Relaxed surfaces of ZnGa2O4 (Fd-3m)

Miller indices refer to the conventional cell with roughly a = 8.3 Å. A slab's termination, or an adsorbate's site, needn't be the most stable one. Unless it was free, the lattice is the bulk crystal's, which may come from another functional.

A (100) slab (24 Ga, 48 O and 12 Zn atoms), relaxed in PBEsol:
84
Lattice="8.3396 0 0 0 8.3396 0 0 0 26.4494" pbc="T T F"
Zn 7.297 1.042 7.623
O 2.172 0.183 7.891
O 4.082 1.902 7.891
O 6.438 4.257 7.891
O 8.157 6.167 7.891
O 0.179 2.264 7.953
O 6.076 8.161 7.953
Ga 2.206 2.09 8.129
O 1.924 4.009 8.11
Ga 0.005 4.29 8.128
Ga 6.25 6.134 8.128
O 4.331 6.416 8.11
Ga 4.049 8.335 8.129
Zn 5.198 3.142 8.896
Zn 1.057 7.283 8.896
Ga 2.107 4.192 10.045
Ga 4.148 6.232 10.045
O 8.227 0.113 10.134
O 6.367 1.972 10.134
O 1.974 2.172 10.075
O 0.088 4.058 10.075
O 6.166 6.367 10.075
O 4.281 8.252 10.075
Ga 0.023 2.108 10.173
O 4.091 4.248 10.16
O 2.164 6.176 10.16
Ga 6.231 8.316 10.173
Zn 3.127 1.042 11.183
Zn 7.297 5.212 11.179
O 6.357 0.105 12.122
O 8.237 1.98 12.122
O 2.187 4.27 12.07
O 4.067 6.155 12.07
Ga 6.244 2.092 12.18
Ga 4.169 4.167 12.156
Ga 2.085 6.258 12.156
Ga 0.011 8.333 12.18
O 4.272 2.18 12.286
O 6.155 4.064 12.274
O 0.099 6.361 12.274
O 1.983 8.244 12.286
Zn 1.078 3.127 13.225
Zn 5.176 7.297 13.225
O 6.155 2.191 14.176
O 4.272 4.074 14.163
O 1.983 6.35 14.163
O 0.099 8.234 14.176
Ga 4.169 2.088 14.293
Ga 6.244 4.163 14.269
O 8.237 4.274 14.327
O 6.357 6.15 14.327
Ga 0.011 6.262 14.269
Ga 2.085 8.337 14.293
O 4.067 0.1 14.379
O 2.187 1.985 14.379
Zn 7.297 1.042 15.27
Zn 3.127 5.212 15.266
O 2.164 0.079 16.29
O 4.091 2.006 16.29
Ga 0.023 4.146 16.277
O 6.367 4.283 16.315
O 8.227 6.142 16.315
Ga 6.231 6.278 16.277
Ga 4.148 0.022 16.404
Ga 2.107 2.063 16.404
O 0.088 2.197 16.375
O 1.974 4.082 16.374
O 4.281 6.342 16.374
O 6.166 8.228 16.375
Zn 5.198 3.113 17.553
Zn 1.057 7.311 17.553
Ga 6.25 0.12 18.321
Ga 0.005 1.964 18.321
O 1.924 2.246 18.34
Ga 2.206 4.165 18.321
Ga 4.049 6.259 18.321
O 4.331 8.178 18.34
O 0.179 3.991 18.496
O 6.076 6.434 18.496
O 8.157 0.088 18.558
O 6.438 1.997 18.558
O 4.082 4.353 18.558
O 2.172 6.072 18.558
Zn 7.297 5.212 18.826

A (100) slab (12 Ga, 24 O and 6 Zn atoms), relaxed in PBEsol with the first 14 atoms held:
42
Lattice="5.897 0 0 0 5.897 0 0 0 25.5013" pbc="T T F"
Zn 1.474 2.948 11.14
O 4.423 1.341 12.088
O 4.423 4.556 12.088
Ga 0 0 12.182
Ga 2.948 0 12.182
O 1.474 1.341 12.277
O 1.474 4.556 12.277
Zn 4.423 2.948 13.225
O 0.133 0 14.173
O 2.815 0 14.173
Ga 1.474 1.474 14.267
Ga 1.474 4.423 14.267
O 0.133 2.948 14.362
O 2.815 2.948 14.362
Zn 4.423 0 7.49
O 1.474 1.641 7.806
O 1.474 4.256 7.806
O 4.423 1.744 7.851
O 4.423 4.153 7.851
Ga 0.105 2.948 8.043
Ga 2.843 2.948 8.043
Zn 1.474 0 8.905
O 3.104 2.948 9.969
O 5.742 2.948 9.969
O 3.11 0 10.063
O 5.735 0 10.063
Ga 4.423 1.488 10.172
Ga 4.423 4.409 10.172
Zn 4.423 0 15.366
O 1.474 1.592 16.249
O 1.474 4.305 16.249
O 4.423 1.628 16.349
O 4.423 4.269 16.349
Ga 0.025 2.948 16.427
Ga 2.924 2.948 16.427
Zn 1.474 0 17.596
Ga 4.423 1.422 18.329
Ga 4.423 4.475 18.329
O 3.175 2.948 18.358
O 5.671 2.948 18.358
O 3.16 0 18.52
O 5.686 0 18.52

A (311) slab (20 Ga, 40 O and 10 Zn atoms), relaxed in PBEsol with the first 24 atoms held:
70
Lattice="5.897 0 0 -2.9485 9.779 0 0 0 26.5124" pbc="T T F"
Ga 1.474 4.89 11.456
O 0.133 6.263 11.999
O 2.815 6.263 11.999
O 1.474 1.494 12.056
O 4.423 1.414 12.227
Zn -1.474 9.335 12.399
Ga 0 2.667 12.713
Ga 2.948 2.667 12.713
Ga 1.474 7.557 12.713
Zn -1.474 5.779 13.027
O 1.474 3.92 13.199
O 4.423 3.84 13.37
O 0.133 8.85 13.427
O 2.815 8.85 13.427
Ga 4.423 0.445 13.97
O -0.133 1.818 14.513
O 3.082 1.818 14.513
O 1.474 6.829 14.57
O -1.474 6.748 14.741
Zn 1.474 4.89 14.913
Ga 4.423 3.112 15.227
Ga 0 8.001 15.227
Ga 2.948 8.001 15.227
Zn 1.474 1.334 15.542
O 3.159 5.615 6.799
O 4.398 0.662 6.992
O 1.444 0.646 7.232
Zn 1.38 8.688 7.614
Ga -0.071 1.727 7.761
Ga 2.987 1.713 7.757
Ga -1.705 6.672 7.76
O 4.416 2.967 8.1
Zn 2.085 4.784 8.076
O -0.241 7.832 8.187
O 1.505 2.988 8.275
O 3.001 8.041 8.407
Ga -1.517 9.372 8.899
O 0.121 0.939 9.543
O 2.811 0.872 9.519
O -1.493 5.907 9.525
O 1.497 5.855 9.665
Zn 4.453 3.903 9.819
Ga 1.478 2.222 10.223
Ga -0.016 7.052 10.195
Ga 2.934 7.122 10.257
Zn 4.414 0.441 10.583
O -1.458 8.347 10.614
O 1.437 8.267 10.793
O 0.146 3.521 10.875
O 2.82 3.514 10.861
O 1.494 9.244 15.697
O -0.133 4.422 15.831
O 3.1 4.421 15.841
O -1.471 9.172 15.801
Ga -1.537 5.713 16.526
O -0.172 7.119 17.012
O 4.499 2.364 17.103
O 3.1 7.197 17.072
O 1.455 2.293 17.231
Zn 4.594 0.438 17.565
Ga 0.085 3.63 17.597
Zn 1.463 6.431 17.737
Ga -1.418 8.533 17.661
Ga 3.027 3.538 18.135
O -1.4 4.742 18.191
O 1.485 4.682 18.314
O 0.01 9.528 18.356
O -2.594 9.745 18.527
Ga 1.805 1.159 18.797
O 2.737 2.444 19.6

A (310) slab (32 Ga, 64 O and 16 Zn atoms), relaxed in PBEsol with the first 42 atoms held:
112
Lattice="8.3396 0 0 0 13.1861 0 0 0 24.0086" pbc="T T F"
O 4.075 1.918 10.207
O 0.094 8.511 10.207
Ga 2.085 1.978 10.326
Zn 3.127 5.274 10.326
Ga 2.085 8.571 10.326
Zn 1.042 11.867 10.326
O 0.094 2.038 10.446
O 4.075 8.631 10.446
O 6.349 4.075 10.926
O 6.16 10.668 10.926
O 1.991 3.836 11.045
Ga 0 3.956 10.986
O 2.179 10.429 11.045
Ga 4.17 10.549 10.986
O 8.245 5.874 11.525
O 4.264 12.467 11.525
Zn 5.212 2.637 11.645
Ga 6.255 5.934 11.645
Zn 7.297 9.23 11.645
Ga 6.255 12.527 11.645
O 4.264 5.993 11.764
O 8.245 12.586 11.764
O 1.991 1.438 12.244
O 2.179 8.031 12.244
Ga 0 1.319 12.304
Ga 4.17 7.912 12.304
O 6.349 1.199 12.364
O 6.16 7.792 12.364
O 0.094 3.237 12.844
O 4.075 9.83 12.844
Zn 3.127 0 12.963
Ga 2.085 3.297 12.963
Zn 1.042 6.593 12.963
Ga 2.085 9.89 12.963
O 4.075 3.356 13.083
O 0.094 9.949 13.083
Ga 4.17 5.274 13.623
O 6.16 5.394 13.563
Ga 0 11.867 13.623
O 6.349 11.987 13.563
O 2.179 5.155 13.682
O 1.991 11.748 13.682
O 2.349 5.527 6.892
O 1.821 12.12 6.892
O 5.939 5.263 7.014
O 6.57 11.856 7.014
Ga 4.216 5.641 7.228
Ga 8.293 12.234 7.228
O 0.228 0.85 7.589
O 3.942 7.443 7.589
Ga 2.084 0.674 7.759
O 3.974 0.805 7.79
Ga 2.085 7.267 7.759
O 0.196 7.398 7.79
Zn 1.406 4.254 7.909
Zn 2.764 10.847 7.909
O 2.229 2.605 8.386
Ga 4.26 2.608 8.438
O 6.101 2.77 8.352
O 1.94 9.198 8.386
Ga 8.249 9.201 8.438
O 6.409 9.363 8.352
Ga 6.297 4.613 8.733
Ga 6.212 11.206 8.733
Zn 7.258 1.374 8.913
O 4.176 4.533 8.874
Zn 5.251 7.967 8.913
O 8.334 11.126 8.874
O 8.277 4.689 9.085
O 4.232 11.282 9.085
Ga 4.222 0.018 9.582
Ga 8.287 6.611 9.582
O 2.192 0.121 9.675
O 6.34 6.467 9.723
O 1.978 6.714 9.675
O 6.17 13.06 9.723
Ga 6.21 0.643 14.192
O 8.235 0.578 14.25
O 4.274 7.171 14.25
Ga 6.3 7.236 14.192
Zn 7.372 4.022 14.303
Zn 5.137 10.615 14.303
O 4.242 0.783 14.383
O 8.267 7.376 14.383
O 6.2 2.553 15.006
Ga 4.187 2.67 15.028
O 2.198 2.801 15.008
O 6.309 9.146 15.006
Ga 8.323 9.263 15.028
O 1.972 9.394 15.008
Ga 1.986 4.708 15.528
Ga 2.183 11.301 15.528
O 3.977 4.577 15.613
O 0.193 11.171 15.613
Zn 1.111 1.383 15.705
Zn 3.059 7.976 15.705
O 0.135 4.692 15.797
O 4.035 11.285 15.797
O 6.445 6.509 16.115
O 6.065 13.102 16.115
Ga 0.079 6.58 16.154
Ga 4.091 13.173 16.154
O 1.977 6.445 16.37
O 2.193 13.038 16.37
Zn 4.597 6.062 16.572
Zn 7.913 12.655 16.572
Ga 6.329 1.73 16.72
Ga 6.18 8.323 16.72
O 4.46 1.826 16.879
O 8.049 8.419 16.879
O 8.057 1.321 17.188
O 4.453 7.914 17.188
